Relaxed structures from a DFT study of CF2 adsorbed on α-cristobalite SiO2(101) with 2.4 OSiMe3 and 2.4 OH per nm²

They can include metastable forms and reference structures, such as a clean host or a free molecule. Learned potentials proposed many of the starting structures, and made any amorphous part.

A slab (C13F2H48O64Si36), relaxed in r2SCAN+rVV10 with the first 40 atoms held:
163
Lattice="12.8567 0 0 -2.0524 12.6918 0 0 0 29" pbc="T T F"
H 7.08 2.814 5
H 3.353 5.987 5
H -0.375 9.16 5
H 8.755 12.333 5
H 1.73 0.184 5.474
H 10.859 3.357 5.474
H 7.132 6.53 5.474
H 3.405 9.703 5.474
O 5.86 1.102 6.332
O 2.133 4.275 6.332
O 11.262 7.448 6.332
O 7.535 10.621 6.332
Si 6.589 2.542 6.355
Si 2.862 5.715 6.355
Si -0.866 8.888 6.355
Si 8.264 12.061 6.355
Si 2.254 0.294 6.843
O 9.267 0.518 6.773
Si 11.383 3.467 6.843
O 5.539 3.691 6.773
Si 7.656 6.64 6.843
O 1.812 6.864 6.773
Si 3.929 9.813 6.843
O 10.941 10.037 6.773
O 0 2.816 6.898
O 9.129 5.989 6.898
O 5.402 9.162 6.898
O 1.675 12.335 6.898
Si 5.232 0.017 7.345
O 2.383 1.84 7.29
Si 1.505 3.19 7.345
O 11.512 5.013 7.29
Si 10.634 6.363 7.345
O 7.785 8.186 7.29
Si 6.907 9.536 7.345
O 4.058 11.358 7.29
O 7.806 2.577 7.414
O 4.078 5.75 7.414
O 0.351 8.923 7.414
O 9.48 12.096 7.414
Si 9.104 1.721 7.837
Si 5.376 4.891 7.846
Si 1.648 8.069 7.838
O 10.41 2.671 7.866
O 6.681 5.844 7.866
O 2.958 9.015 7.865
Si 10.777 11.235 7.854
O -0.774 12.19 7.865
O 5.283 0.629 8.839
O 10.675 6.999 8.828
O 6.944 10.148 8.845
O 1.515 3.799 8.853
O 8.885 1.121 9.313
O 5.174 4.293 9.331
O 1.426 7.483 9.321
O 10.584 10.64 9.344
O 9.627 5.052 10.219
O 2.132 11.39 10.232
Si 4.849 0.17 10.323
O 0.5 1.872 10.302
Si 10.26 6.539 10.317
O 5.898 8.207 10.254
Si 6.521 9.696 10.337
Si 1.128 3.359 10.362
O 3.642 6.938 10.647
O 11.098 0.581 10.661
O 7.378 3.768 10.707
Si 9.596 1.153 10.759
Si 5.865 4.316 10.791
Si 2.142 7.516 10.764
O -0.107 10.095 10.776
Si -1.618 10.662 10.826
O 3.74 1.195 10.894
O 9.146 7.544 10.91
O 5.403 10.701 10.932
O 0.027 4.353 11.012
O 6.12 0.211 11.314
Si 12.555 0.877 11.3
O 9.67 2.66 11.348
O 2.43 3.418 11.316
Si 8.872 4.061 11.256
O 11.552 6.587 11.277
Si 5.108 7.219 11.264
O 7.784 9.744 11.336
Si 1.392 10.413 11.297
O 5.906 5.821 11.392
O 2.205 9.015 11.376
O -1.556 12.171 11.413
O 8.731 0.218 11.737
O 1.3 6.566 11.747
Si 3.65 2.498 11.844
O 5.013 3.366 11.775
O 10.355 9.731 11.804
Si 5.324 12.035 11.848
Si -0.074 5.725 11.87
Si 9.009 8.839 11.877
O 12.466 1.484 12.801
O 8.887 4.679 12.754
O 5.038 7.827 12.768
O 1.43 11.053 12.787
H 12.088 2.36 12.918
H 8.493 5.545 12.894
H 4.676 8.71 12.891
H 1.064 11.934 12.916
H 0 8.516 13.34
O 3.408 1.999 13.352
O -0.296 5.431 13.435
O 8.732 8.325 13.367
O 5.151 11.635 13.393
H 7.652 2.075 13.687
H 11.19 8.227 13.831
H 5.958 1.639 13.924
C -0.633 8.183 14.167
H 9.87 0.239 14.35
C 6.948 1.61 14.383
H 1.03 3.698 14.399
H 5.242 3.952 14.395
H 3.815 4.968 14.378
H 2.317 6.836 14.357
H 6.4 9.825 14.423
H 7.036 5.975 14.579
Si -0.104 6.489 14.722
Si 5.413 12.554 14.769
Si 3.213 2.619 14.884
C 4.31 4.162 14.927
Si 8.168 8.142 14.914
H -0.507 8.911 14.973
H 0.839 2.078 15.069
C 1.421 3 15.141
H 8.709 5.679 15.073
H 5.714 8.356 15.104
C 7.849 6.332 15.221
C 1.684 6.611 15.219
C 6.559 9.042 15.165
C 7.227 12.568 15.196
H 6.925 2.228 15.284
H 7.612 11.589 15.482
H 2.048 5.707 15.703
H 9.719 9.842 15.819
H 3.347 11.657 15.764
H 3.252 0.398 15.94
H 10.678 5.762 15.874
H 1.798 7.433 15.932
H 9.453 0.559 16.033
H 4.823 1.193 16.121
C 3.748 1.355 16.124
H 1.266 3.428 16.134
C 11.741 5.79 16.114
H 10.342 8.222 16.134
C 9.435 8.823 16.095
C 4.382 11.758 16.095
H 6.551 9.507 16.152
C 4.667 4.658 16.296
H 12.059 4.767 16.328
H 5.024 5.691 16.344
H 7.518 6.2 16.256
H 4.755 10.759 16.321
F 5.64 3.865 16.854
H -0.991 6.375 17.028
H 4.387 12.338 17.02
H 3.467 1.691 17.125
F 3.582 4.576 17.149
H 9.012 8.857 17.102
